Relaxed structures: Fm-3m Pt(111) on P212121 BaGeO3(001)

4 cells of Pt(111) on 1 of BaGeO3(001), with [1-21] along [100]; the film is strained by +2.4% and −4.7% in the plane and +1.5% along its normal. The learned potential PET-MAD placed the film on the substrate, for up to three pairs of terminations. DFT then relaxed up to 6 Å on each side of the interface, with the rest of the substrate held and the rest of the film rigid, and the same atoms of each slab alone.

The interface (6 Ba, 6 Ge, 18 O and 24 Pt atoms), relaxed in r2SCAN+rVV10:
54
Lattice="4.5937 0 0 0 5.7 0 0 0 44.8" pbc="T T F"
O 1.079 5.239 6.934
Ba 3.303 1.008 7.338
O 1.075 2.298 7.866
Ge 0.784 3.985 8.049
O 3.581 4.011 8.388
O 1.282 4.425 9.749
Ge 3.059 4.561 10.017
O 3.354 0.567 10.102
Ba 0.997 1.796 10.822
O 3.405 3.496 11.322
O 1.17 0.644 13.196
Ba 3.554 4.665 13.672
O 1.196 3.449 14.326
Ge 1.488 1.754 14.475
O 3.272 1.648 14.793
O 0.975 1.202 16.117
Ge 3.785 1.097 16.435
O 3.493 5.101 16.584
Ba 1.257 3.885 17.238
O 3.467 2.206 17.715
O 1.068 5.004 19.628
Ba 3.312 0.969 20.042
O 1.08 2.198 20.689
Ge 0.767 3.879 20.892
O 3.587 3.92 21.251
O 1.29 4.408 22.539
O 3.361 0.544 22.841
Ge 3.066 4.554 22.859
Ba 1.009 1.682 23.516
O 3.415 3.38 24.089
Pt 3.374 3.73 26.195
Pt 3.377 0.837 26.387
Pt 1.075 5.144 26.353
Pt 1.08 2.253 26.516
Pt 2.654 4.944 28.612
Pt 0.365 0.695 28.733
Pt 2.67 2.125 28.728
Pt 0.337 3.571 28.688
Pt 1.918 0.621 30.978
Pt 4.212 2.063 30.992
Pt 1.904 3.492 30.969
Pt 4.194 4.906 30.955
Pt 3.451 0.626 33.245
Pt 1.155 2.051 33.245
Pt 3.451 3.476 33.245
Pt 1.155 4.901 33.245
Pt 0.409 0.625 35.526
Pt 2.706 2.05 35.526
Pt 0.409 3.475 35.526
Pt 2.706 4.9 35.526
Pt 1.953 0.627 37.848
Pt 4.249 2.052 37.848
Pt 1.953 3.477 37.848
Pt 4.249 4.902 37.848

The slab of P212121 BaGeO3(001) alone (6 Ba, 6 Ge and 18 O atoms), relaxed in r2SCAN+rVV10:
30
Lattice="4.5937 0 0 0 5.7 0 0 0 30.24" pbc="T T F"
O 1.079 5.239 6.604
Ba 3.303 1.008 7.007
O 1.075 2.298 7.535
Ge 0.784 3.985 7.719
O 3.581 4.011 8.058
O 1.282 4.425 9.419
Ge 3.059 4.561 9.687
O 3.354 0.567 9.771
Ba 0.997 1.796 10.492
O 3.405 3.496 10.991
O 1.17 0.644 12.865
Ba 3.554 4.665 13.342
O 1.196 3.449 13.996
Ge 1.488 1.754 14.145
O 3.272 1.648 14.463
O 0.975 1.202 15.787
Ge 3.785 1.097 16.105
O 3.493 5.101 16.253
Ba 1.257 3.885 16.908
O 3.467 2.206 17.384
O 1.098 5.054 19.257
Ba 3.288 1.041 19.753
O 1.052 2.271 20.473
Ge 0.757 3.977 20.554
O 3.573 4.107 20.829
O 1.281 4.528 22.184
Ge 3.077 4.563 22.522
O 3.366 0.553 22.692
Ba 1.007 1.828 23.226
O 3.372 3.327 23.657

The strained slab of Fm-3m Pt(111) alone (24 Pt atoms), relaxed in r2SCAN+rVV10:
24
Lattice="4.5937 0 0 0 5.7 0 0 0 25.6" pbc="T T F"
Pt 3.364 0.658 7.103
Pt 1.067 2.083 7.102
Pt 3.364 3.508 7.103
Pt 1.067 4.933 7.102
Pt 0.383 0.647 9.4
Pt 2.68 2.072 9.4
Pt 0.383 3.497 9.399
Pt 2.68 4.922 9.4
Pt 1.982 0.639 11.669
Pt 4.279 2.064 11.669
Pt 1.982 3.489 11.669
Pt 4.279 4.914 11.669
Pt 3.561 0.634 13.936
Pt 1.264 2.059 13.936
Pt 3.561 3.484 13.936
Pt 1.264 4.909 13.936
Pt 0.519 0.634 16.218
Pt 2.815 2.059 16.218
Pt 0.519 3.484 16.218
Pt 2.815 4.909 16.218
Pt 2.062 0.636 18.54
Pt 4.359 2.061 18.54
Pt 2.062 3.486 18.54
Pt 4.359 4.911 18.54
